Relaxed point defects in BiLu3O6 (Ia-3)

Each is one defect in a periodic cell, named by the atoms that it adds and removes. Nearby atoms may have rearranged, and its site needn't be the most stable one. Unless it was free, the lattice is the bulk crystal's, which may come from another functional.

Lu in place of one O atom (Bi8Lu25O47, charge +3), loosely relaxed in r2SCAN:
80
Lattice="0 0 -10.5458 0 10.5458 0 10.5458 0 0" pbc="T T T"
Lu 7.921 0.292 -10.52
Lu 2.617 4.97 -10.475
Lu 10.541 7.903 -10.233
O 4.012 1.192 -9.475
O 6.593 4.025 -9.505
O 1.601 6.608 -9.373
O 8.965 9.257 -9.401
O 9.524 1.536 -9.297
O 1.012 3.862 -9.337
O 6.427 6.936 -9.313
O 4.1 8.829 -9.342
O 9.325 6.269 -9.064
O 1.22 9.547 -9.048
O 4.005 4.1 -8.879
O 6.582 1.161 -8.842
Lu 5.041 10.188 -8.069
Lu 5.178 2.609 -7.951
Bi 8.236 2.736 -8.013
Bi 2.265 2.317 -7.892
Lu 0.317 5.291 -7.892
Lu 5.552 5.562 -7.945
Lu 10.216 10.505 -7.902
Bi 8.052 7.82 -7.844
Bi 2.477 7.997 -7.836
O 3.955 6.49 -6.874
O 6.608 9.34 -6.891
O 9.309 4.252 -6.719
O 1.147 0.899 -6.59
O 6.174 3.702 -6.5
O 1.037 6.779 -6.479
O 9.511 9.031 -6.484
O 8.939 1.339 -6.445
O 1.53 3.902 -6.423
O 3.872 9.509 -6.365
O 6.727 6.454 -6.319
Lu 5.262 7.938 -5.566
Lu 10.519 2.629 -5.515
Lu 2.615 5.568 -5.312
Lu 7.913 10.232 -5.304
Lu 7.89 4.977 -5.202
Lu 2.598 0.251 -5.141
Lu 10.534 7.896 -4.913
Lu 5.297 2.713 -4.716
O 6.82 1.228 -4.217
O 3.727 4.096 -4.166
O 8.96 6.533 -4.171
O 4.13 6.857 -4.059
O 6.399 9 -4.064
O 1.559 9.255 -4.135
O 1.018 1.523 -3.958
O 9.485 3.765 -4.005
O 4.043 1.137 -3.763
O 1.229 6.309 -3.754
O 9.305 9.498 -3.742
O 6.529 4.149 -3.639
Bi 8.051 2.559 -2.667
Bi 2.525 2.706 -2.675
Lu 4.921 5.356 -2.658
Lu 5.606 10.497 -2.691
Lu 10.222 5.296 -2.614
Bi 2.592 7.848 -2.585
Bi 7.94 7.943 -2.614
Lu 0.305 10.513 -2.587
O 6.521 6.377 -1.569
O 4.022 9.447 -1.589
O 9.338 1.038 -1.457
O 1.237 4.228 -1.514
O 6.448 1.486 -1.328
O 4.102 3.795 -1.314
O 9.454 6.817 -1.235
O 1.09 9.013 -1.207
O 1.611 1.291 -1.074
O 8.964 3.981 -1.077
O 3.742 6.484 -1.061
O 6.801 9.333 -1.067
Lu 5.28 7.893 -0.387
Lu 0.043 2.665 -0.323
Lu 5.289 2.652 -0.092
Lu 7.886 5.571 -0.027
Lu 2.653 10.243 -0.032

Lu in place of one O atom (Bi8Lu25O47, charge +5), loosely relaxed in r2SCAN:
80
Lattice="0 0 -10.5458 0 10.5458 0 10.5458 0 0" pbc="T T T"
Lu 7.932 0.247 -10.535
Lu 2.658 4.988 -10.498
Lu 10.517 7.873 -10.23
O 6.475 3.921 -9.52
O 3.946 1.239 -9.375
O 4.055 8.792 -9.371
O 8.956 9.226 -9.378
O 9.552 1.515 -9.279
O 1.589 6.545 -9.344
O 6.433 6.927 -9.287
O 1.162 3.549 -9.128
O 9.336 6.188 -9.074
O 1.199 9.515 -9.075
O 6.603 1.077 -8.891
O 3.966 4.184 -8.859
Lu 5.097 10.127 -8.167
Lu 5.375 2.674 -8.123
Bi 8.315 2.691 -7.986
Lu 0.329 5.299 -7.873
Lu 5.504 5.611 -7.899
Lu 10.246 10.484 -7.902
Bi 8.08 7.788 -7.813
Bi 2.45 8.019 -7.845
Bi 2.458 2.656 -7.742
O 3.939 6.577 -6.853
O 6.635 9.304 -6.917
O 1.236 1.105 -6.799
O 9.315 4.232 -6.727
O 6.089 3.654 -6.476
O 1.001 6.783 -6.484
O 9.536 9.047 -6.469
O 8.976 1.331 -6.438
O 3.917 9.701 -6.429
O 1.546 3.997 -6.328
O 6.693 6.445 -6.276
Lu 5.256 7.996 -5.575
Lu 10.513 2.653 -5.51
Lu 2.626 5.672 -5.258
Lu 7.921 10.217 -5.299
Lu 2.51 0.24 -5.16
Lu 7.903 4.989 -5.183
Lu 10.512 7.881 -4.896
Lu 5.352 2.765 -4.659
O 6.809 1.22 -4.237
O 3.751 4.14 -4.217
O 8.959 6.516 -4.153
O 1.565 9.225 -4.163
O 6.401 9.015 -4.078
O 0.966 1.454 -4.032
O 9.503 3.77 -3.986
O 4.141 6.912 -4.04
O 3.965 1.19 -3.83
O 1.22 6.312 -3.707
O 9.293 9.475 -3.725
O 6.565 4.155 -3.597
Bi 2.448 2.77 -2.766
Bi 8.078 2.534 -2.66
Lu 4.924 5.377 -2.671
Lu 5.568 10.486 -2.73
Lu 10.209 5.299 -2.573
Bi 2.589 7.862 -2.567
Bi 7.913 7.926 -2.611
Lu 0.298 10.485 -2.601
O 4.008 9.465 -1.58
O 6.507 6.357 -1.546
O 9.381 1.031 -1.432
O 6.442 1.455 -1.375
O 4.039 3.76 -1.402
O 1.188 4.245 -1.383
O 9.396 6.797 -1.21
O 1.071 9.007 -1.199
O 1.672 1.314 -1.139
O 3.745 6.468 -1.066
O 6.78 9.328 -1.085
O 8.951 3.924 -1.033
Lu 5.287 7.878 -0.391
Lu 0.059 2.602 -0.329
Lu 5.18 2.554 -0.219
Lu 7.863 5.53 -0.021
Lu 2.622 10.235 -0.041

Lu in place of one O atom (Bi8Lu25O47, charge -1), loosely relaxed in r2SCAN:
80
Lattice="0 0 -10.5458 0 10.5458 0 10.5458 0 0" pbc="T T T"
Lu 7.882 0.254 -10.512
Lu 2.71 4.976 -10.469
Lu 2.591 10.276 -10.52
Lu 0.001 7.891 -10.224
O 3.953 1.245 -9.566
O 6.682 4.02 -9.553
O 9.407 1.343 -9.376
O 1.631 6.597 -9.405
O 8.925 9.186 -9.431
O 1.233 3.871 -9.346
O 6.433 6.928 -9.315
O 4.058 8.875 -9.338
O 6.458 1.006 -9.066
O 9.371 6.336 -9.07
O 1.165 9.446 -9.064
O 4.166 4.174 -9.024
Bi 8.389 3.042 -8.211
Bi 2.327 2.166 -8.094
Lu 5.071 10.224 -7.98
Lu 10.262 0.045 -7.891
Lu 5.385 2.574 -7.857
Lu 0.292 5.181 -7.914
Lu 5.497 5.556 -7.929
Bi 8.075 7.829 -7.835
Bi 2.454 7.977 -7.833
O 3.921 6.476 -6.853
O 6.621 9.332 -6.857
O 9.265 4.413 -6.571
O 1.215 0.843 -6.53
O 0.996 6.771 -6.509
O 9.52 9.033 -6.504
O 9.076 1.303 -6.392
O 1.452 3.96 -6.37
O 5.914 3.957 -6.402
O 6.722 6.514 -6.297
O 3.834 9.372 -6.321
Lu 10.532 2.629 -5.52
Lu 5.263 7.928 -5.536
Lu 7.929 10.317 -5.357
Lu 2.572 5.517 -5.342
Lu 2.67 0.242 -5.166
Lu 7.802 4.992 -5.189
Lu 10.521 7.891 -4.933
Lu 5.271 2.645 -4.734
O 3.69 4.077 -4.152
O 8.944 6.532 -4.162
O 6.85 1.226 -4.141
O 1.566 9.247 -4.149
O 9.482 3.731 -3.964
O 4.133 6.856 -4.032
O 6.387 8.993 -4.036
O 1.035 1.534 -3.947
O 1.218 6.31 -3.771
O 9.302 9.499 -3.771
O 4.032 1.128 -3.697
O 6.496 4.141 -3.624
Lu 4.925 5.338 -2.664
Lu 5.595 10.497 -2.666
Lu 0.292 0 -2.604
Bi 8.032 2.575 -2.621
Bi 2.506 2.702 -2.638
Lu 10.236 5.261 -2.615
Bi 2.58 7.867 -2.587
Bi 7.937 7.943 -2.623
O 6.537 6.368 -1.564
O 3.978 9.458 -1.579
O 9.302 1.038 -1.512
O 1.255 4.246 -1.496
O 6.411 1.474 -1.336
O 4.129 3.792 -1.335
O 9.479 6.806 -1.257
O 1.058 9.026 -1.232
O 1.536 1.285 -1.086
O 9.025 4.004 -1.084
O 3.774 6.514 -1.082
O 6.76 9.294 -1.101
Lu 5.266 7.907 -0.348
Lu 0.024 2.664 -0.147
Lu 5.289 2.654 -0.043
Lu 7.944 5.563 0

Lu in place of one O atom (Bi8Lu25O47, charge +2, atomic moments summing to 0.5 μB), loosely relaxed in r2SCAN:
80
Lattice="0 0 -10.5458 0 10.5458 0 10.5458 0 0" pbc="T T T"
Lu 7.889 0.316 -10.522
Lu 5.364 2.721 -10.533
Lu 2.654 4.974 -10.49
Lu 0.015 7.897 -10.214
O 3.904 1.228 -9.476
O 6.745 4.092 -9.543
O 1.621 6.583 -9.392
O 4.122 8.876 -9.358
O 8.943 9.268 -9.417
O 9.321 1.585 -9.309
O 1.053 3.855 -9.333
O 6.455 6.961 -9.322
O 9.371 6.288 -9.063
O 4.1 4.203 -8.982
O 1.199 9.466 -9.027
O 6.391 1.279 -8.808
Bi 1.99 2.06 -8.217
Lu 5.609 5.522 -7.973
Lu 5.061 10.19 -8.013
Lu 10.184 0.002 -7.939
Bi 8.028 2.733 -7.938
Lu 0.343 5.252 -7.855
Bi 2.512 7.95 -7.851
Lu 4.75 2.584 -7.811
Bi 8.083 7.812 -7.843
O 3.995 6.438 -6.865
O 6.626 9.33 -6.888
O 9.269 4.267 -6.74
O 1.094 0.84 -6.537
O 6.053 3.682 -6.547
O 1.058 6.806 -6.495
O 9.52 9.042 -6.494
O 8.924 1.315 -6.429
O 1.465 3.956 -6.353
O 6.761 6.446 -6.318
O 3.867 9.453 -6.347
Lu 5.276 7.902 -5.564
Lu 10.535 2.627 -5.53
Lu 2.616 5.526 -5.325
Lu 7.934 10.23 -5.301
Lu 2.621 0.274 -5.171
Lu 7.935 5.003 -5.191
Lu 0.023 7.925 -4.928
Lu 5.352 2.688 -4.697
O 6.873 1.222 -4.16
O 3.76 4.074 -4.167
O 9.001 6.55 -4.177
O 6.401 8.996 -4.055
O 1.587 9.279 -4.137
O 9.494 3.762 -3.999
O 4.158 6.851 -4.044
O 1.052 1.555 -3.946
O 4.072 1.129 -3.761
O 1.255 6.32 -3.761
O 6.567 4.166 -3.651
O 9.328 9.501 -3.749
Lu 4.944 5.346 -2.655
Lu 5.618 10.507 -2.669
Bi 8.065 2.587 -2.641
Bi 2.57 2.682 -2.648
Lu 10.265 5.288 -2.615
Bi 2.619 7.857 -2.606
Bi 7.96 7.954 -2.622
Lu 0.331 10.524 -2.6
O 6.545 6.39 -1.582
O 4.025 9.458 -1.585
O 9.33 1.013 -1.455
O 1.258 4.197 -1.51
O 6.441 1.508 -1.285
O 4.163 3.793 -1.298
O 9.5 6.828 -1.258
O 1.093 9.008 -1.214
O 1.589 1.265 -1.102
O 9.019 4.001 -1.078
O 3.761 6.496 -1.075
O 6.805 9.335 -1.082
Lu 5.292 7.904 -0.384
Lu 0.03 2.621 -0.284
Lu 7.944 5.611 -0.041
Lu 2.624 10.22 -0.026

Lu in place of one O atom (Bi8Lu25O47, charge +4, atomic moments summing to 0.5 μB), loosely relaxed in r2SCAN:
80
Lattice="0 0 -10.5458 0 10.5458 0 10.5458 0 0" pbc="T T T"
Lu 7.934 0.269 -10.523
Lu 2.633 4.976 -10.488
Lu 10.527 7.889 -10.233
O 6.52 3.967 -9.484
O 4.002 1.209 -9.439
O 1.587 6.569 -9.364
O 4.086 8.815 -9.353
O 8.965 9.241 -9.386
O 9.574 1.514 -9.283
O 6.427 6.926 -9.3
O 1.05 3.721 -9.244
O 9.325 6.229 -9.068
O 1.217 9.534 -9.059
O 6.615 1.127 -8.855
O 3.97 4.129 -8.843
Lu 5.061 10.169 -8.106
Lu 5.306 2.645 -8.017
Bi 8.305 2.722 -8.011
Bi 2.335 2.526 -7.884
Lu 0.316 5.31 -7.879
Lu 5.531 5.581 -7.918
Lu 10.237 10.485 -7.889
Bi 8.06 7.808 -7.827
Bi 2.471 8.004 -7.842
O 3.949 6.528 -6.862
O 6.616 9.325 -6.902
O 1.193 1.018 -6.699
O 9.326 4.247 -6.713
O 6.194 3.7 -6.487
O 1.019 6.788 -6.478
O 9.516 9.036 -6.468
O 8.955 1.343 -6.441
O 1.559 3.945 -6.391
O 3.875 9.577 -6.397
O 6.712 6.457 -6.299
Lu 5.256 7.963 -5.57
Lu 10.523 2.642 -5.514
Lu 2.622 5.621 -5.288
Lu 7.911 10.228 -5.302
Lu 2.552 0.25 -5.154
Lu 7.891 4.978 -5.196
Lu 10.519 7.887 -4.899
Lu 5.317 2.728 -4.717
O 6.806 1.224 -4.227
O 3.741 4.114 -4.196
O 8.954 6.526 -4.159
O 1.558 9.246 -4.151
O 6.393 9.01 -4.071
O 0.994 1.488 -3.992
O 9.493 3.765 -3.996
O 4.136 6.878 -4.049
O 4 1.161 -3.787
O 1.222 6.307 -3.733
O 9.293 9.488 -3.73
O 6.54 4.139 -3.623
Bi 8.053 2.546 -2.675
Bi 2.492 2.733 -2.72
Lu 4.922 5.358 -2.666
Lu 5.583 10.493 -2.708
Lu 10.208 5.299 -2.599
Bi 2.59 7.852 -2.579
Bi 7.922 7.934 -2.613
Lu 0.299 10.497 -2.592
O 6.509 6.362 -1.556
O 4.016 9.448 -1.586
O 1.207 4.239 -1.451
O 9.358 1.034 -1.445
O 6.448 1.469 -1.348
O 4.068 3.776 -1.349
O 9.419 6.807 -1.221
O 1.084 9.008 -1.202
O 1.645 1.303 -1.099
O 8.943 3.952 -1.055
O 3.738 6.473 -1.062
O 6.791 9.333 -1.069
Lu 5.284 7.884 -0.388
Lu 0.038 2.629 -0.347
Lu 5.241 2.604 -0.151
Lu 7.868 5.552 -0.022
Lu 2.647 10.235 -0.037

Bi in place of one O atom (Bi9Lu24O47, charge +1), loosely relaxed in r2SCAN:
80
Lattice="0 0 -10.5458 0 10.5458 0 10.5458 0 0" pbc="T T T"
Lu 10.533 7.926 -10.262
Lu 5.256 2.612 -10.207
O 6.787 4.045 -9.468
O 3.854 1.042 -9.411
O 0.922 3.952 -9.409
O 1.573 6.648 -9.381
O 4.057 8.751 -9.364
O 9.004 9.267 -9.423
O 9.465 1.607 -9.268
O 6.387 6.878 -9.257
O 6.666 0.858 -9.171
O 3.897 4.343 -9.127
O 9.337 6.327 -9.113
O 1.193 9.515 -9.065
Bi 2.301 2.612 -8.156
Lu 5.174 10.146 -8.221
Bi 7.923 2.537 -7.974
Lu 0.243 5.313 -7.892
Lu 5.498 5.314 -7.946
Lu 10.217 10.526 -7.902
Bi 8.015 7.788 -7.831
Bi 2.501 7.994 -7.836
Bi 4.913 2.248 -7.093
O 3.966 6.461 -6.861
O 6.648 9.328 -6.881
O 1.26 1.052 -6.782
O 9.215 4.164 -6.845
O 1.531 3.972 -6.496
O 1.025 6.76 -6.469
O 9.527 9.038 -6.477
O 3.907 9.545 -6.451
O 9.002 1.257 -6.391
O 6.765 6.481 -6.346
O 6.082 3.879 -6.185
Lu 10.533 2.635 -5.599
Lu 5.272 7.939 -5.628
Lu 2.643 5.561 -5.311
Lu 7.915 10.236 -5.278
Lu 2.652 0.349 -5.245
Lu 7.884 4.951 -5.241
Lu 0.017 7.92 -4.93
Lu 5.361 2.74 -4.387
O 1.581 9.337 -4.263
O 9.02 6.514 -4.242
O 6.914 1.234 -4.087
O 9.495 3.762 -4.059
O 3.683 4.096 -4.061
O 4.193 6.83 -4.081
O 6.352 9.032 -4.08
O 1.076 1.554 -4.032
O 4.062 1.073 -3.713
O 1.28 6.366 -3.734
O 9.306 9.464 -3.704
O 6.607 4.279 -3.518
Lu 10.235 5.298 -2.67
Bi 2.674 7.94 -2.698
Bi 7.899 7.875 -2.695
Lu 0.353 10.544 -2.661
Bi 8.018 2.625 -2.572
Bi 2.6 2.657 -2.561
Lu 4.911 5.341 -2.583
Lu 5.634 10.517 -2.615
O 1.233 4.179 -1.594
O 9.398 1.096 -1.538
O 6.494 6.378 -1.509
O 4.068 9.455 -1.537
O 6.389 1.577 -1.272
O 9.45 6.851 -1.304
O 1.097 8.993 -1.291
O 4.179 3.725 -1.241
O 3.697 6.558 -1.151
O 9.027 4.061 -1.084
O 6.845 9.267 -1.124
O 1.566 1.258 -1.018
Lu 5.291 7.868 -0.369
Lu 10.539 2.671 -0.341
Lu 8.001 0.225 -0.089
Lu 2.569 5.079 -0.028
Lu 7.896 5.591 -0.015
Lu 2.629 10.18 -0.023

Bi in place of one O atom (Bi9Lu24O47, charge +3), loosely relaxed in r2SCAN:
80
Lattice="0 0 -10.5458 0 10.5458 0 10.5458 0 0" pbc="T T T"
Lu 2.614 4.965 -10.521
Lu 2.626 10.209 -10.513
Lu 5.271 2.665 -10.208
Lu 10.503 7.939 -10.18
O 6.735 4.134 -9.477
O 1.582 6.591 -9.415
O 4.181 8.806 -9.446
O 3.685 1.241 -9.267
O 9.504 1.556 -9.331
O 1.114 3.736 -9.248
O 6.462 7.074 -9.192
O 8.719 9.254 -9.222
O 6.612 1.085 -9.078
O 9.377 6.286 -9.099
O 4.007 4.23 -8.988
Lu 6.306 9.321 -8.958
O 1.148 9.511 -9.018
Lu 10.201 0.071 -7.875
Bi 7.944 2.733 -7.939
Lu 0.341 5.302 -7.889
Lu 5.569 5.35 -7.907
Bi 2.594 7.984 -7.891
Bi 2.574 2.785 -7.843
Bi 8.316 7.572 -7.491
Bi 4.757 0.529 -7.395
O 1.239 1.159 -6.788
O 9.255 4.289 -6.808
O 3.97 6.451 -6.841
O 6.775 9.18 -6.846
O 6.296 3.681 -6.566
O 1.018 6.88 -6.516
O 8.936 1.333 -6.37
O 9.581 9.133 -6.391
O 1.487 4.087 -6.331
O 6.694 6.434 -6.256
O 3.713 9.456 -6.197
Lu 10.491 2.694 -5.565
Lu 5.249 7.929 -5.547
Lu 2.608 5.649 -5.273
Lu 7.87 4.95 -5.217
Lu 7.94 10.254 -5.225
Lu 2.433 0.333 -5.135
Lu 5.288 2.721 -4.901
Lu 10.535 7.92 -4.87
O 6.779 1.272 -4.204
O 3.702 4.069 -4.224
O 8.879 6.6 -4.142
O 1.48 9.314 -4.11
O 0.973 1.568 -3.988
O 9.438 3.806 -4.019
O 4.14 6.855 -4.013
O 6.339 9.066 -4.008
O 3.995 1.142 -3.83
O 6.465 4.157 -3.732
O 1.184 6.345 -3.749
O 9.268 9.491 -3.641
Lu 5.534 0.063 -2.656
Lu 4.886 5.241 -2.669
Lu 0.312 0.02 -2.57
Bi 2.587 2.691 -2.627
Bi 7.917 2.682 -2.639
Lu 10.199 5.296 -2.601
Bi 2.545 7.885 -2.622
Bi 7.909 7.949 -2.604
O 9.366 1.192 -1.574
O 6.469 6.318 -1.569
O 3.985 9.433 -1.619
O 1.22 4.219 -1.515
O 6.388 1.585 -1.252
O 9.446 6.883 -1.257
O 4.151 3.684 -1.234
O 3.63 6.42 -1.183
O 1.053 9.034 -1.178
O 8.98 4.056 -1.063
O 1.612 1.277 -1.049
O 6.691 9.374 -0.773
Lu 5.137 7.781 -0.554
Lu 0.034 2.679 -0.317
Lu 8.027 0.46 -0.093
Lu 7.891 5.639 -0.014

Bi in place of one O atom (Bi9Lu24O47, charge +5), loosely relaxed in r2SCAN:
80
Lattice="0 0 -10.5458 0 10.5458 0 10.5458 0 0" pbc="T T T"
Lu 2.669 4.957 -10.521
Lu 7.885 5.565 -10.52
Lu 10.495 7.911 -10.267
Lu 5.264 2.643 -10.21
O 3.997 8.779 -9.464
O 8.959 9.284 -9.472
O 3.706 1.181 -9.383
O 6.817 4.014 -9.401
O 1.554 6.514 -9.398
O 9.358 1.605 -9.274
O 6.401 6.912 -9.275
O 1.27 3.558 -9.183
O 6.483 1.021 -9.131
O 9.344 6.312 -9.077
O 4.028 4.188 -8.998
O 1.157 9.428 -9.047
Lu 4.991 10.243 -8.43
Lu 10.211 0.032 -7.959
Bi 7.838 2.582 -7.878
Lu 0.304 5.211 -7.913
Lu 5.572 5.313 -7.932
Bi 8.015 7.834 -7.922
Bi 2.448 7.896 -7.922
Bi 2.718 2.707 -7.824
O 6.625 9.471 -6.951
O 1.26 1.153 -6.913
O 9.244 4.128 -6.882
O 3.971 6.418 -6.859
O 6.189 3.78 -6.464
O 1.004 6.74 -6.522
O 9.591 9.037 -6.485
O 3.879 9.608 -6.455
O 1.556 4.025 -6.378
O 6.807 6.508 -6.352
O 9.062 1.229 -6.336
Bi 5.476 0.435 -5.71
Lu 5.241 7.79 -5.675
Lu 10.527 2.674 -5.599
Lu 2.313 0.265 -5.257
Lu 7.95 4.978 -5.294
Lu 2.601 5.619 -5.277
Lu 8.236 10.172 -5.247
Lu 0.012 7.823 -4.922
Lu 5.343 3.102 -4.697
O 6.102 9.423 -4.353
O 6.865 1.402 -4.232
O 9.023 6.479 -4.18
O 1.485 9.261 -4.186
O 4.067 1.089 -4.141
O 3.628 4.139 -4.058
O 1.014 1.513 -4.019
O 9.485 3.758 -4.026
O 4.232 6.872 -4.044
O 6.559 4.401 -3.65
O 1.27 6.36 -3.699
O 9.289 9.352 -3.609
Bi 7.841 7.77 -2.695
Bi 7.989 2.705 -2.563
Lu 10.246 5.272 -2.637
Bi 2.641 7.935 -2.632
Lu 0.275 10.533 -2.58
Lu 5.576 0.06 -2.522
Bi 2.586 2.657 -2.547
Lu 4.88 5.362 -2.55
O 3.995 9.568 -1.568
O 9.304 1.151 -1.539
O 1.278 4.126 -1.53
O 6.49 6.33 -1.478
O 6.355 1.614 -1.267
O 9.312 6.919 -1.349
O 1.074 8.977 -1.26
O 4.145 3.72 -1.226
O 6.801 9.309 -1.195
O 1.496 1.25 -1.063
O 9.064 4.066 -1.054
O 3.694 6.534 -1.081
Lu 5.294 7.864 -0.382
Lu 10.544 2.624 -0.251
Lu 7.925 0.305 -0.048
Lu 2.532 10.207 -0.032

Bi in place of one O atom (Bi9Lu24O47, charge -1), loosely relaxed in r2SCAN:
80
Lattice="0 0 -10.5458 0 10.5458 0 10.5458 0 0" pbc="T T T"
Lu 7.937 5.571 -10.485
Lu 5.26 2.71 -10.171
Lu 10.534 7.887 -10.209
O 3.808 1.1 -9.805
O 8.983 9.269 -9.462
O 1.082 3.822 -9.354
O 6.917 4.012 -9.364
O 1.566 6.574 -9.412
O 9.388 1.579 -9.269
O 4.205 4.61 -9.343
O 4.128 8.892 -9.337
O 6.403 6.834 -9.246
O 6.552 0.941 -9.103
O 9.345 6.331 -8.99
O 1.2 9.449 -9.015
Bi 2.012 1.91 -8.544
Lu 5.026 10.42 -8.085
Lu 5.572 5.254 -7.865
Bi 7.929 7.838 -7.864
Bi 2.579 7.924 -7.856
Lu 10.119 10.493 -7.904
Bi 7.794 2.564 -7.802
Lu 0.341 5.215 -7.845
Bi 4.186 2.608 -7.074
O 9.247 4.134 -6.86
O 6.546 9.445 -6.853
O 4.029 6.427 -6.807
O 1.116 0.909 -6.692
O 1.079 6.798 -6.493
O 9.465 8.978 -6.466
O 3.8 9.442 -6.374
O 8.977 1.194 -6.324
O 1.39 4.032 -6.282
O 6.831 6.54 -6.291
O 6.51 3.757 -6.237
Lu 10.531 2.611 -5.564
Lu 5.268 7.942 -5.6
Lu 2.666 5.461 -5.321
Lu 2.628 0.353 -5.237
Lu 7.98 4.975 -5.233
Lu 7.905 10.194 -5.246
Lu 0.029 7.898 -4.94
Lu 5.415 2.764 -4.587
O 9.061 6.54 -4.15
O 1.549 9.325 -4.232
O 6.899 1.221 -4.095
O 1.076 1.534 -3.998
O 9.499 3.756 -4.017
O 3.748 4.095 -3.998
O 4.24 6.828 -4.036
O 6.357 9.009 -4.023
O 4.106 1.087 -3.759
O 1.295 6.31 -3.745
O 9.293 9.435 -3.691
O 6.608 4.284 -3.557
Bi 2.679 7.878 -2.729
Bi 2.651 2.625 -2.568
Bi 7.985 2.627 -2.563
Lu 4.948 5.32 -2.56
Lu 10.261 5.271 -2.632
Bi 7.916 7.878 -2.626
Lu 0.329 10.521 -2.647
Lu 5.625 10.538 -2.6
O 1.241 4.123 -1.575
O 4.062 9.4 -1.59
O 9.34 1.073 -1.534
O 6.529 6.351 -1.453
O 4.196 3.699 -1.273
O 1.054 8.927 -1.29
O 6.394 1.599 -1.244
O 9.462 6.801 -1.235
O 1.513 1.174 -1.1
O 3.699 6.564 -1.15
O 6.819 9.284 -1.079
O 9.038 4.031 -1.049
Lu 10.526 2.603 -0.317
Lu 5.295 7.859 -0.31
Lu 2.61 10.081 -0.108
Lu 7.927 0.295 -0.017
Lu 2.62 5.04 -0.013

Bi in place of one O atom (Bi9Lu24O47, charge -3), loosely relaxed in r2SCAN:
80
Lattice="0 0 -10.5458 0 10.5458 0 10.5458 0 0" pbc="T T T"
Lu 2.593 5.047 -10.538
Lu 7.978 5.563 -10.494
O 3.903 1.223 -10.425
Lu 5.281 2.783 -10.233
Lu 10.527 7.884 -10.222
O 0.887 4.082 -9.505
O 8.925 9.271 -9.495
O 4.26 4.72 -9.389
O 1.642 6.669 -9.405
O 4.165 8.914 -9.357
O 9.328 1.57 -9.251
O 6.974 4.045 -9.32
O 6.431 6.848 -9.274
O 6.495 0.96 -9.12
O 9.344 6.385 -8.985
O 1.043 9.347 -9.02
Bi 2.235 1.458 -8.557
Lu 4.983 10.448 -8.048
Lu 0.333 5.221 -7.854
Lu 5.586 5.304 -7.863
Bi 7.916 7.875 -7.891
Lu 10.079 10.509 -7.904
Bi 7.731 2.557 -7.768
Bi 2.543 8.012 -7.847
Bi 4.174 2.741 -7.116
O 9.237 4.127 -6.876
O 4.041 6.482 -6.817
O 6.536 9.473 -6.841
O 1.052 0.854 -6.635
O 1.098 6.858 -6.503
O 9.436 8.99 -6.461
O 8.955 1.211 -6.292
O 1.371 4.113 -6.254
O 6.864 6.573 -6.289
O 3.86 9.45 -6.255
O 6.504 3.843 -6.235
Lu 0.031 2.619 -5.61
Lu 5.286 7.954 -5.583
Lu 2.691 5.476 -5.327
Lu 2.641 0.378 -5.245
Lu 8.003 4.989 -5.236
Lu 7.886 10.206 -5.24
Lu 0.034 7.929 -4.945
Lu 5.426 2.762 -4.6
O 1.526 9.368 -4.243
O 6.883 1.215 -4.091
O 9.547 3.797 -4.073
O 9.06 6.571 -4.139
O 4.248 6.815 -4.058
O 1.125 1.602 -3.968
O 3.737 4.064 -3.988
O 6.365 9.014 -3.981
O 4.139 1.08 -3.781
O 1.294 6.331 -3.771
O 9.288 9.453 -3.697
O 6.634 4.283 -3.565
Lu 0.332 0.011 -2.653
Lu 10.307 5.241 -2.654
Bi 2.686 7.898 -2.746
Lu 5.621 0.031 -2.559
Bi 8.062 2.608 -2.594
Lu 4.969 5.336 -2.595
Bi 7.941 7.902 -2.608
Bi 2.726 2.557 -2.448
O 1.301 4.085 -1.65
O 4.068 9.36 -1.628
O 9.313 1.041 -1.532
O 6.549 6.35 -1.46
O 6.481 1.682 -1.279
O 4.247 3.808 -1.292
O 9.485 6.758 -1.254
O 1.062 8.913 -1.322
O 3.674 6.581 -1.191
O 1.42 1.127 -1.094
O 9.052 4.004 -1.073
O 6.79 9.308 -1.067
Lu 5.286 7.848 -0.326
Lu 0.031 2.609 -0.199
Lu 2.63 10.075 -0.11
Lu 7.9 0.327 -0.012
